Relaxed structures from a DFT study of CH3C adsorbed on Ir(111)

They can include metastable forms and reference structures, such as a clean host or a free molecule. Learned potentials proposed many of the starting structures, and made any amorphous part.

A slab (C2H3Ir96), relaxed in rev-vdW-DF2 with the first 64 atoms held:
101
Lattice="10.9144 0 0 -5.4572 9.4522 0 0 0 27.5" pbc="T T F"
Ir 1.364 0.788 6
Ir 4.093 0.788 6
Ir 6.822 0.788 6
Ir 9.55 0.788 6
Ir 0 3.151 6
Ir 2.729 3.151 6
Ir 5.457 3.151 6
Ir 8.186 3.151 6
Ir -1.364 5.514 6
Ir 1.364 5.514 6
Ir 4.093 5.514 6
Ir 6.822 5.514 6
Ir -2.729 7.877 6
Ir 0 7.877 6
Ir 2.729 7.877 6
Ir 5.457 7.877 6
Ir 0 0 8.228
Ir 2.729 0 8.228
Ir 5.457 0 8.228
Ir 8.186 0 8.228
Ir -1.364 2.363 8.228
Ir 1.364 2.363 8.228
Ir 4.093 2.363 8.228
Ir 6.822 2.363 8.228
Ir -2.729 4.726 8.228
Ir 0 4.726 8.228
Ir 2.729 4.726 8.228
Ir 5.457 4.726 8.228
Ir -4.093 7.089 8.228
Ir -1.364 7.089 8.228
Ir 1.364 7.089 8.228
Ir 4.093 7.089 8.228
Ir 0 1.575 10.456
Ir 2.729 1.575 10.456
Ir 5.457 1.575 10.456
Ir 8.186 1.575 10.456
Ir -1.364 3.938 10.456
Ir 1.364 3.938 10.456
Ir 4.093 3.938 10.456
Ir 6.822 3.938 10.456
Ir -2.729 6.301 10.456
Ir 0 6.301 10.456
Ir 2.729 6.301 10.456
Ir 5.457 6.301 10.456
Ir -4.093 8.665 10.456
Ir -1.364 8.665 10.456
Ir 1.364 8.665 10.456
Ir 4.093 8.665 10.456
Ir 1.364 0.788 12.684
Ir 4.093 0.788 12.684
Ir 6.822 0.788 12.684
Ir 9.55 0.788 12.684
Ir 0 3.151 12.684
Ir 2.729 3.151 12.684
Ir 5.457 3.151 12.684
Ir 8.186 3.151 12.684
Ir -1.364 5.514 12.684
Ir 1.364 5.514 12.684
Ir 4.093 5.514 12.684
Ir 6.822 5.514 12.684
Ir -2.729 7.877 12.684
Ir 0 7.877 12.684
Ir 2.729 7.877 12.684
Ir 5.457 7.877 12.684
Ir 0.012 0.004 14.9
Ir 4.098 2.345 14.909
Ir -1.361 2.361 14.899
Ir 1.367 2.351 14.9
Ir 6.823 2.36 14.896
Ir -2.725 4.726 14.896
Ir 0.006 4.726 14.908
Ir 2.734 4.719 14.897
Ir 5.458 4.726 14.902
Ir -4.075 7.094 14.909
Ir -1.366 7.094 14.9
Ir 1.369 7.087 14.897
Ir 4.102 7.088 14.897
Ir 2.732 9.447 14.908
Ir -2.727 9.451 14.885
Ir -0.005 9.451 14.9
Ir -0.027 1.591 17.08
Ir 5.507 1.585 17.081
Ir 8.197 1.569 17.083
Ir -1.353 3.932 17.084
Ir 1.386 3.929 17.083
Ir 4.102 3.93 17.085
Ir 6.831 3.933 17.082
Ir -2.712 6.254 17.081
Ir 0.015 6.297 17.087
Ir 2.744 6.293 17.08
Ir 5.469 6.298 17.085
Ir 1.376 8.654 17.087
Ir 4.112 8.65 17.083
Ir 2.737 1.612 17.165
Ir -4.12 8.639 17.165
Ir -1.302 8.629 17.167
C -2.703 9.437 18.384
C -2.707 9.438 19.876
H 1.854 0.503 20.254
H 3.643 0.503 20.262
H -2.71 8.406 20.26

A slab (C2H3Ir96), relaxed in rev-vdW-DF2 with the first 64 atoms held:
101
Lattice="10.9144 0 0 -5.4572 9.4522 0 0 0 27.5" pbc="T T F"
Ir 1.364 0.788 6
Ir 4.093 0.788 6
Ir 6.822 0.788 6
Ir 9.55 0.788 6
Ir 0 3.151 6
Ir 2.729 3.151 6
Ir 5.457 3.151 6
Ir 8.186 3.151 6
Ir -1.364 5.514 6
Ir 1.364 5.514 6
Ir 4.093 5.514 6
Ir 6.822 5.514 6
Ir -2.729 7.877 6
Ir 0 7.877 6
Ir 2.729 7.877 6
Ir 5.457 7.877 6
Ir 0 0 8.228
Ir 2.729 0 8.228
Ir 5.457 0 8.228
Ir 8.186 0 8.228
Ir -1.364 2.363 8.228
Ir 1.364 2.363 8.228
Ir 4.093 2.363 8.228
Ir 6.822 2.363 8.228
Ir -2.729 4.726 8.228
Ir 0 4.726 8.228
Ir 2.729 4.726 8.228
Ir 5.457 4.726 8.228
Ir -4.093 7.089 8.228
Ir -1.364 7.089 8.228
Ir 1.364 7.089 8.228
Ir 4.093 7.089 8.228
Ir 0 1.575 10.456
Ir 2.729 1.575 10.456
Ir 5.457 1.575 10.456
Ir 8.186 1.575 10.456
Ir -1.364 3.938 10.456
Ir 1.364 3.938 10.456
Ir 4.093 3.938 10.456
Ir 6.822 3.938 10.456
Ir -2.729 6.301 10.456
Ir 0 6.301 10.456
Ir 2.729 6.301 10.456
Ir 5.457 6.301 10.456
Ir -4.093 8.665 10.456
Ir -1.364 8.665 10.456
Ir 1.364 8.665 10.456
Ir 4.093 8.665 10.456
Ir 1.364 0.788 12.684
Ir 4.093 0.788 12.684
Ir 6.822 0.788 12.684
Ir 9.55 0.788 12.684
Ir 0 3.151 12.684
Ir 2.729 3.151 12.684
Ir 5.457 3.151 12.684
Ir 8.186 3.151 12.684
Ir -1.364 5.514 12.684
Ir 1.364 5.514 12.684
Ir 4.093 5.514 12.684
Ir 6.822 5.514 12.684
Ir -2.729 7.877 12.684
Ir 0 7.877 12.684
Ir 2.729 7.877 12.684
Ir 5.457 7.877 12.684
Ir 5.459 -0.001 14.905
Ir 8.18 0.003 14.88
Ir 1.369 2.353 14.904
Ir 4.097 2.361 14.905
Ir 6.823 2.361 14.905
Ir 9.553 2.354 14.903
Ir 0.003 4.724 14.893
Ir 2.739 4.727 14.904
Ir 5.462 4.721 14.881
Ir 8.184 4.725 14.903
Ir -1.365 7.091 14.903
Ir 1.374 7.091 14.903
Ir 4.106 7.092 14.91
Ir 6.82 7.09 14.91
Ir 5.461 9.439 14.91
Ir -2.722 9.451 14.881
Ir 0.006 1.612 17.087
Ir 2.734 1.554 17.079
Ir 5.466 1.57 17.085
Ir 8.202 1.556 17.078
Ir -1.353 3.93 17.079
Ir 1.384 3.927 17.083
Ir 4.114 3.944 17.079
Ir 6.823 3.943 17.078
Ir -2.676 6.271 17.091
Ir 0.013 6.296 17.079
Ir 2.7 6.277 17.086
Ir -1.368 8.661 17.078
Ir 1.389 8.66 17.078
Ir 5.474 6.283 17.19
Ir -4.068 8.659 17.189
Ir 4.09 8.666 17.195
C 5.462 7.875 18.46
C 5.461 7.879 19.949
H 4.56 7.374 20.333
H 6.349 7.357 20.34
H 5.469 8.914 20.328
